Relaxed structures from a DFT study of an ordered monolayer of the thiol C4H10S (R-SH → RS* + ½ H2, R = butyl) on bare Cu(111)

They can include metastable forms, forms that only their symmetry keeps from distorting, and reference structures, such as a clean host or a free molecule. Many lattices were held, and may come from another functional. Learned potentials proposed many of the starting structures, and made any amorphous part.

A slab (8 C, 28 Cu, 18 H and 2 S atoms), relaxed in rev-vdW-DF2 with the first 14 atoms held:
56
Lattice="-6.2938 6.5407 0 -3.7763 -2.1802 0 0 0 30" pbc="T T F"
Cu -3.776 -0.727 1
Cu -1.259 -0.727 1
Cu -5.035 1.453 1
Cu -2.518 1.453 1
Cu -8.811 3.634 1
Cu -6.294 3.634 1
Cu -3.776 3.634 1
Cu -2.518 -1.453 3.055
Cu -6.294 0.727 3.055
Cu -3.776 0.727 3.055
Cu -1.259 0.727 3.055
Cu -7.553 2.907 3.055
Cu -5.035 2.907 3.055
Cu -6.294 5.087 3.055
Cu -5.037 -0.003 5.145
Cu -2.531 -0.003 5.148
Cu -3.767 2.178 5.112
Cu -7.549 4.339 5.133
Cu -6.269 2.183 5.165
Cu -10.049 4.367 5.189
Cu -5.057 4.364 5.177
Cu -5.013 1.455 7.24
Cu -2.506 1.475 7.201
Cu -3.765 3.608 7.159
Cu -7.579 5.789 7.153
Cu -3.813 -0.786 7.309
Cu -8.844 3.634 7.306
Cu -6.275 3.618 7.305
S -3.753 0.658 9.081
S -7.565 3.402 9.18
H -7.455 5.805 9.655
H -6.043 1.035 9.862
C -7.37 4.891 10.27
C -5.077 0.897 10.369
H -4.739 2.998 10.716
H -6.337 4.839 10.651
H -5.107 -0.06 10.915
H -3.113 -1.566 10.963
C -4.763 2.058 11.299
C -8.394 4.897 11.397
H -3.758 1.928 11.738
H -1.908 0.459 11.807
H -8.351 3.937 11.945
H -6.803 2.293 11.957
C -1.859 -0.489 12.372
C -5.808 2.156 12.416
H -7.126 5.981 12.771
H -5.487 4.258 12.897
H -5.851 1.192 12.958
H -3.886 -0.318 13.171
C -5.529 3.283 13.408
C -2.853 -0.444 13.532
H -4.564 3.135 13.921
H -2.817 -1.373 14.125
H -2.631 0.395 14.212
H -6.315 3.343 14.179

A slab (8 C, 28 Cu, 18 H and 2 S atoms), relaxed in rev-vdW-DF2 with the first 14 atoms held:
56
Lattice="-6.2938 6.5407 0 -3.7763 -2.1802 0 0 0 30" pbc="T T F"
Cu -3.776 -0.727 1
Cu -1.259 -0.727 1
Cu -5.035 1.453 1
Cu -2.518 1.453 1
Cu -8.811 3.634 1
Cu -6.294 3.634 1
Cu -3.776 3.634 1
Cu -2.518 -1.453 3.055
Cu -6.294 0.727 3.055
Cu -3.776 0.727 3.055
Cu -1.259 0.727 3.055
Cu -7.553 2.907 3.055
Cu -5.035 2.907 3.055
Cu -6.294 5.087 3.055
Cu -5.035 0.007 5.12
Cu -2.508 0.002 5.149
Cu -6.281 2.192 5.148
Cu -7.546 4.338 5.135
Cu -3.764 2.169 5.17
Cu -5.035 4.368 5.189
Cu -6.283 6.518 5.152
Cu -3.774 -0.748 7.168
Cu -5.015 1.45 7.225
Cu -3.788 3.65 7.19
Cu -7.544 5.793 7.21
Cu -2.482 1.36 7.266
Cu -8.818 3.682 7.316
Cu -6.255 3.662 7.291
S -6.147 0.575 9.023
S -7.509 3.876 9.208
H -6.708 6.133 9.722
H -3.89 0.438 9.918
C -7.339 5.4 10.254
H -2.053 -0.71 10.382
C -4.89 0.444 10.384
H -4.806 2.543 10.844
H -5.07 -0.528 10.866
C -5.044 1.597 11.363
H -5.701 4.625 11.423
C -6.719 5.019 11.597
H -6.1 1.673 11.682
H -3.495 -1.73 12.138
H -7.304 4.195 12.051
H -3.089 1.373 12.256
C -4.142 1.425 12.589
C -6.661 6.204 12.566
H -1.377 0.106 12.654
H -4.36 0.455 13.075
H -4.067 3.528 13.145
C -4.302 2.554 13.604
H -8.911 3.251 13.929
H -5.338 2.607 13.977
C -6.161 5.83 13.961
H -6.804 5.059 14.416
H -3.636 2.42 14.471
H -3.642 -2.018 14.632

A slab (8 C, 28 Cu, 18 H and 2 S atoms), relaxed in rev-vdW-DF2 with the first 14 atoms held:
56
Lattice="-6.2938 6.5407 0 -3.7763 -2.1802 0 0 0 30" pbc="T T F"
Cu -3.776 -0.727 1
Cu -1.259 -0.727 1
Cu -5.035 1.453 1
Cu -2.518 1.453 1
Cu -8.811 3.634 1
Cu -6.294 3.634 1
Cu -3.776 3.634 1
Cu -2.518 -1.453 3.055
Cu -6.294 0.727 3.055
Cu -3.776 0.727 3.055
Cu -1.259 0.727 3.055
Cu -7.553 2.907 3.055
Cu -5.035 2.907 3.055
Cu -6.294 5.087 3.055
Cu -2.522 0.005 5.138
Cu -7.559 4.341 5.137
Cu -5.03 4.344 5.127
Cu -3.762 -2.169 5.166
Cu -5.031 -0.03 5.169
Cu -6.287 2.184 5.155
Cu -3.754 2.19 5.154
Cu -5.019 1.449 7.158
Cu -8.826 3.6 7.246
Cu -6.323 3.641 7.218
Cu -7.554 5.786 7.153
Cu -3.776 -0.77 7.309
Cu -2.509 1.463 7.291
Cu -3.716 3.628 7.272
S -4.978 4.198 9.082
S -2.918 0.237 9.179
H -5.061 1.335 9.648
H -8.047 4.251 9.818
C -4.316 0.798 10.263
C -8.344 3.329 10.34
H -4.79 -0.127 10.63
H -6.587 6.159 10.736
H -7.458 2.934 10.864
H -3.416 2.616 10.976
C -5.721 5.759 11.297
C -3.818 1.679 11.4
H -6.047 4.805 11.749
H -2.481 -1.032 11.934
H -2.981 1.178 11.922
H -5.768 2.469 11.865
C -4.929 1.992 12.405
C -9.084 4.557 12.402
H -5.326 1.047 12.813
H -1.022 0.853 12.947
H -8.186 4.165 12.916
H -4.128 3.872 13.18
C -3.891 -1.729 13.429
C -4.481 2.897 13.552
H -6.694 6.062 13.947
H -3.655 2.439 14.121
H -3.568 -1.003 14.192
H -5.307 3.084 14.257

A slab (4 C, 16 Cu, 9 H and 1 S atoms), relaxed in rev-vdW-DF2 with the first 8 atoms held:
30
Lattice="-2.5175 4.3604 0 -3.7763 -2.1802 0 0 0 30" pbc="T T F"
Cu -3.776 -0.727 1
Cu -1.259 -0.727 1
Cu -5.035 1.453 1
Cu -2.518 1.453 1
Cu -2.517 -1.454 3.055
Cu -3.776 0.727 3.055
Cu -1.259 0.727 3.055
Cu -2.517 2.907 3.055
Cu -5.02 0.007 5.139
Cu -2.487 0.023 5.147
Cu -6.261 2.176 5.12
Cu -3.759 2.159 5.167
Cu -3.714 -0.73 7.154
Cu -3.739 3.646 7.159
Cu -2.472 1.431 7.302
Cu -5.001 1.49 7.289
S -1.648 2.457 9.171
H -3.86 3.462 9.529
C -3.072 3.061 10.196
H -3.55 -1.531 10.679
H -3.483 2.159 10.681
C -2.647 4.109 11.212
H -2.138 0.473 11.505
H -5.579 1.55 11.815
C -1.296 0.124 12.131
H -1.656 -0.783 12.651
H -4.318 -0.081 12.662
C -0.934 1.196 13.157
H -1.812 1.49 13.755
H -3.934 -1.343 13.854

A slab (4 C, 16 Cu, 9 H and 1 S atoms), relaxed in rev-vdW-DF2 with the first 8 atoms held:
30
Lattice="5.035 0 0 2.5175 4.3604 0 0 0 30" pbc="T T F"
Cu 2.518 1.453 1
Cu 5.035 1.453 1
Cu 3.776 3.634 1
Cu 6.294 3.634 1
Cu 1.259 0.727 3.055
Cu 3.776 0.727 3.055
Cu 2.518 2.907 3.055
Cu 5.035 2.907 3.055
Cu 2.53 0.007 5.138
Cu 3.773 2.177 5.112
Cu 7.548 4.36 5.11
Cu 6.292 2.18 5.198
Cu 3.793 3.643 7.125
Cu 5.015 1.44 7.227
Cu 2.498 1.496 7.258
Cu 6.323 3.603 7.258
S 3.607 0.641 9.082
H 5.447 2.094 9.839
C 4.795 1.352 10.33
H 3.747 4.14 10.271
C 0.568 0.261 11.012
H 4.15 1.879 11.05
H 2.406 3.84 11.397
H 2.058 1.63 11.76
C 1.404 0.835 12.162
H 5.461 3.661 12.16
H 5.771 1.326 12.892
C 4.768 4.14 12.869
H 4.134 3.349 13.306
H 2.848 0.219 13.685

A slab (4 C, 16 Cu, 9 H and 1 S atoms), relaxed in rev-vdW-DF2 with the first 8 atoms held:
30
Lattice="-2.5175 4.3604 0 -3.7763 -2.1802 0 0 0 30" pbc="T T F"
Cu -3.776 -0.727 1
Cu -1.259 -0.727 1
Cu -5.035 1.453 1
Cu -2.518 1.453 1
Cu -2.517 -1.454 3.055
Cu -3.776 0.727 3.055
Cu -1.259 0.727 3.055
Cu -2.517 2.907 3.055
Cu -5.005 0.013 5.146
Cu -2.505 0.007 5.134
Cu -3.767 2.212 5.128
Cu -3.785 -2.154 5.166
Cu -5.011 1.471 7.166
Cu -2.496 1.499 7.151
Cu -3.777 -0.661 7.293
Cu -1.207 -0.69 7.294
S -2.501 -0.854 9.162
H -2.249 1.545 9.597
C -2.52 0.677 10.225
H -3.564 0.813 10.554
H -0.54 0.375 11.006
C -1.56 0.535 11.4
H -4.468 2.821 11.847
H -1.543 1.508 11.934
C -1.918 -0.575 12.387
H -2.939 -0.403 12.774
H -2.43 3.482 13.196
C -3.453 3.684 13.554
H -0.904 0.262 14.132
H -3.735 2.873 14.245

A slab (4 C, 20 Cu, 9 H and 1 S atoms), relaxed in rev-vdW-DF2 with the first 10 atoms held:
34
Lattice="-5.035 4.3604 0 -3.7763 -2.1802 0 0 0 30" pbc="T T F"
Cu -3.776 -0.727 1
Cu -1.259 -0.727 1
Cu -7.552 1.453 1
Cu -5.035 1.453 1
Cu -2.518 1.453 1
Cu -2.518 -1.453 3.055
Cu -6.294 0.727 3.055
Cu -3.776 0.727 3.055
Cu -1.259 0.727 3.055
Cu -5.035 2.907 3.055
Cu -2.514 -0.022 5.115
Cu -5.022 4.33 5.125
Cu -5.037 0 5.158
Cu -6.303 2.134 5.182
Cu -3.79 2.158 5.155
Cu -3.764 -0.748 7.193
Cu -1.273 -0.729 7.17
Cu -2.485 1.409 7.183
Cu -5.031 1.397 7.326
Cu -7.564 1.458 7.306
S -4.256 2.46 9.197
H -6.554 3.261 9.45
H -3.81 -1.312 10.031
C -5.692 3.167 10.138
C -0.356 0.139 10.801
H -2.411 0.789 10.78
H -5.956 2.395 10.879
H -4.76 0.584 11.498
C -1.597 0.677 11.52
H -8.327 2.207 11.511
C -5.138 -0.164 12.214
H -1.944 -0.07 12.257
H -6.074 0.222 12.652
H -4.398 -0.253 13.026

A slab (4 C, 20 Cu, 9 H and 1 S atoms), relaxed in rev-vdW-DF2 with the first 10 atoms held:
34
Lattice="-5.035 4.3604 0 -3.7763 -2.1802 0 0 0 30" pbc="T T F"
Cu -3.776 -0.727 1
Cu -1.259 -0.727 1
Cu -7.552 1.453 1
Cu -5.035 1.453 1
Cu -2.518 1.453 1
Cu -2.518 -1.453 3.055
Cu -6.294 0.727 3.055
Cu -3.776 0.727 3.055
Cu -1.259 0.727 3.055
Cu -5.035 2.907 3.055
Cu -5.035 -0.012 5.139
Cu -3.783 2.167 5.126
Cu -5.034 4.33 5.135
Cu -2.504 -0.029 5.156
Cu -6.302 2.162 5.203
Cu -3.774 -0.74 7.194
Cu -5.006 1.368 7.244
Cu -2.509 1.437 7.196
Cu -1.299 -0.69 7.303
Cu -7.541 1.431 7.26
S -5.065 2.958 9.058
H -3.19 -0.624 9.722
H -4.716 -1.112 10.481
C -8.205 1.734 10.523
H -7.105 1.659 10.49
C -3.617 -1.181 10.581
H -3.145 1.494 11.111
H -4.799 3.353 11.396
C -3.166 -0.532 11.894
H -4.654 1.055 11.937
H -2.069 -0.634 11.99
C -3.557 0.94 11.97
H -3.602 -1.085 12.747
H -3.191 1.416 12.895

A slab (4 C, 20 Cu, 9 H and 1 S atoms), relaxed in rev-vdW-DF2 with the first 10 atoms held:
34
Lattice="-5.035 4.3604 0 -3.7763 -2.1802 0 0 0 30" pbc="T T F"
Cu -3.776 -0.727 1
Cu -1.259 -0.727 1
Cu -7.552 1.453 1
Cu -5.035 1.453 1
Cu -2.518 1.453 1
Cu -2.518 -1.453 3.055
Cu -6.294 0.727 3.055
Cu -3.776 0.727 3.055
Cu -1.259 0.727 3.055
Cu -5.035 2.907 3.055
Cu -5.037 -0.009 5.134
Cu -3.785 2.174 5.125
Cu -5.036 4.333 5.134
Cu -2.505 -0.024 5.154
Cu -6.304 2.167 5.199
Cu -3.775 -0.733 7.189
Cu -5.009 1.377 7.23
Cu -2.51 1.443 7.197
Cu -1.301 -0.685 7.301
Cu -7.543 1.436 7.26
S -5.062 2.977 9.059
H -3.241 -0.57 9.732
H -4.784 -1.101 10.426
H -7.141 1.729 10.507
C -8.242 1.781 10.522
C -3.688 -1.143 10.57
H -3.183 1.547 11.181
H -4.835 3.399 11.394
H -4.779 1.099 11.812
C -3.305 -0.497 11.907
C -3.695 0.975 11.972
H -2.216 -0.606 12.063
H -3.788 -1.054 12.732
H -3.438 1.427 12.944
